Relaxed structures from a DFT study of AlCl adsorbed on Co(0001)

They can include metastable forms and reference structures, such as a clean host or a free molecule. Learned potentials proposed many of the starting structures, and made any amorphous part.

A slab (AlClCo64, net moment 103.2 μB), relaxed in rev-vdW-DF2 with the first 32 atoms held:
66
Lattice="9.913 0 0 -4.9565 8.5849 0 0 0 22.5" pbc="T T F"
Co 0 1.431 6
Co 2.478 1.431 6
Co 4.957 1.431 6
Co 7.435 1.431 6
Co -1.239 3.577 6
Co 1.239 3.577 6
Co 3.717 3.577 6
Co 6.196 3.577 6
Co -2.478 5.723 6
Co 0 5.723 6
Co 2.478 5.723 6
Co 4.957 5.723 6
Co -3.717 7.87 6
Co -1.239 7.87 6
Co 1.239 7.87 6
Co 3.717 7.87 6
Co 1.239 0.715 8.001
Co 3.717 0.715 8.001
Co 6.196 0.715 8.001
Co 8.674 0.715 8.001
Co 0 2.862 8.001
Co 2.478 2.862 8.001
Co 4.957 2.862 8.001
Co 7.435 2.862 8.001
Co -1.239 5.008 8.001
Co 1.239 5.008 8.001
Co 3.717 5.008 8.001
Co 6.196 5.008 8.001
Co -2.478 7.154 8.001
Co 0 7.154 8.001
Co 2.478 7.154 8.001
Co 4.957 7.154 8.001
Co 0.007 1.427 10.041
Co 4.963 1.426 10.04
Co 7.442 1.425 10.043
Co -1.231 3.573 10.043
Co 1.248 3.566 10.031
Co 3.722 3.566 10.03
Co 6.202 3.574 10.042
Co -2.471 5.72 10.04
Co 0.002 5.725 10.03
Co 2.485 5.72 10.042
Co 4.968 5.725 10.03
Co 1.239 7.867 10.03
Co 3.731 7.867 10.031
Co 2.485 1.429 10.052
Co -3.712 7.865 10.052
Co -1.232 7.865 10.052
Co 1.241 0.714 11.989
Co 3.723 0.714 11.988
Co 6.2 0.708 11.982
Co 8.677 0.709 11.983
Co 0.007 2.862 11.983
Co 2.482 2.881 12.006
Co 4.957 2.863 11.982
Co 7.439 2.859 11.979
Co -1.23 5.007 11.982
Co 1.22 4.992 11.976
Co 3.744 4.992 11.975
Co 6.195 5.007 11.982
Co 0.022 7.142 12.004
Co 4.942 7.141 12.006
Co -2.475 7.15 11.988
Co 2.482 7.178 11.976
Al 2.488 5.717 13.893
Cl 2.488 5.717 15.991

A slab (AlClCo64, net moment 103.3 μB), relaxed in rev-vdW-DF2 with the first 32 atoms held:
66
Lattice="9.913 0 0 -4.9565 8.5849 0 0 0 22.5" pbc="T T F"
Co 0 1.431 6
Co 2.478 1.431 6
Co 4.957 1.431 6
Co 7.435 1.431 6
Co -1.239 3.577 6
Co 1.239 3.577 6
Co 3.717 3.577 6
Co 6.196 3.577 6
Co -2.478 5.723 6
Co 0 5.723 6
Co 2.478 5.723 6
Co 4.957 5.723 6
Co -3.717 7.87 6
Co -1.239 7.87 6
Co 1.239 7.87 6
Co 3.717 7.87 6
Co 1.239 0.715 8.001
Co 3.717 0.715 8.001
Co 6.196 0.715 8.001
Co 8.674 0.715 8.001
Co 0 2.862 8.001
Co 2.478 2.862 8.001
Co 4.957 2.862 8.001
Co 7.435 2.862 8.001
Co -1.239 5.008 8.001
Co 1.239 5.008 8.001
Co 3.717 5.008 8.001
Co 6.196 5.008 8.001
Co -2.478 7.154 8.001
Co 0 7.154 8.001
Co 2.478 7.154 8.001
Co 4.957 7.154 8.001
Co 0.004 1.429 10.034
Co 2.484 1.429 10.031
Co 4.966 1.429 10.035
Co 7.441 1.426 10.043
Co -1.232 3.574 10.043
Co 1.248 3.574 10.044
Co 3.722 3.575 10.044
Co 6.2 3.574 10.043
Co -2.472 5.716 10.035
Co 0.009 5.721 10.043
Co 2.485 5.719 10.041
Co 4.961 5.72 10.044
Co -3.713 7.865 10.031
Co -1.23 7.865 10.031
Co 1.246 7.863 10.043
Co 3.724 7.864 10.043
Co 1.223 0.725 11.981
Co 3.739 0.725 11.982
Co 6.194 0.712 11.985
Co 8.681 0.713 11.985
Co 2.482 2.841 12.001
Co 0.005 2.857 11.985
Co 4.957 2.857 11.986
Co 7.438 2.86 11.985
Co -1.237 5.01 11.985
Co 1.242 5.005 11.98
Co 3.721 5.006 11.981
Co 6.2 5.01 11.986
Co -2.475 7.131 11.98
Co -0.013 7.162 11.999
Co 2.482 7.152 11.98
Co 4.977 7.162 12
Al 2.473 0.003 13.909
Cl 2.479 -0.001 16.006

A slab (AlClCo64, net moment 103.2 μB), relaxed in rev-vdW-DF2 with the first 32 atoms held:
66
Lattice="9.913 0 0 -4.9565 8.5849 0 0 0 22.5" pbc="T T F"
Co 0 1.431 6
Co 2.478 1.431 6
Co 4.957 1.431 6
Co 7.435 1.431 6
Co -1.239 3.577 6
Co 1.239 3.577 6
Co 3.717 3.577 6
Co 6.196 3.577 6
Co -2.478 5.723 6
Co 0 5.723 6
Co 2.478 5.723 6
Co 4.957 5.723 6
Co -3.717 7.87 6
Co -1.239 7.87 6
Co 1.239 7.87 6
Co 3.717 7.87 6
Co 1.239 0.715 8.001
Co 3.717 0.715 8.001
Co 6.196 0.715 8.001
Co 8.674 0.715 8.001
Co 0 2.862 8.001
Co 2.478 2.862 8.001
Co 4.957 2.862 8.001
Co 7.435 2.862 8.001
Co -1.239 5.008 8.001
Co 1.239 5.008 8.001
Co 3.717 5.008 8.001
Co 6.196 5.008 8.001
Co -2.478 7.154 8.001
Co 0 7.154 8.001
Co 2.478 7.154 8.001
Co 4.957 7.154 8.001
Co 0.009 1.421 10.031
Co 2.483 1.421 10.03
Co 4.963 1.428 10.042
Co 7.443 1.428 10.043
Co -1.237 3.579 10.03
Co 1.246 3.574 10.042
Co 3.729 3.579 10.03
Co 6.203 3.574 10.04
Co -0.001 5.721 10.03
Co 2.492 5.722 10.03
Co -1.233 7.866 10.04
Co 1.246 7.865 10.043
Co 3.724 7.866 10.041
Co -2.471 5.719 10.053
Co 4.962 5.719 10.052
Co -3.711 7.868 10.052
Co 1.243 0.735 12.006
Co 3.718 0.718 11.982
Co 6.199 0.714 11.98
Co 8.681 0.717 11.983
Co -0.019 2.847 11.977
Co 2.504 2.847 11.976
Co 4.955 2.861 11.982
Co 7.444 2.862 11.982
Co -1.217 4.996 12.005
Co 1.243 5.034 11.975
Co 3.702 4.996 12.006
Co 6.199 5.004 11.988
Co 0.005 7.148 11.982
Co 2.481 7.148 11.983
Co -2.473 7.154 11.988
Co 4.958 7.153 11.989
Al 1.247 3.583 13.893
Cl 1.246 3.594 15.991
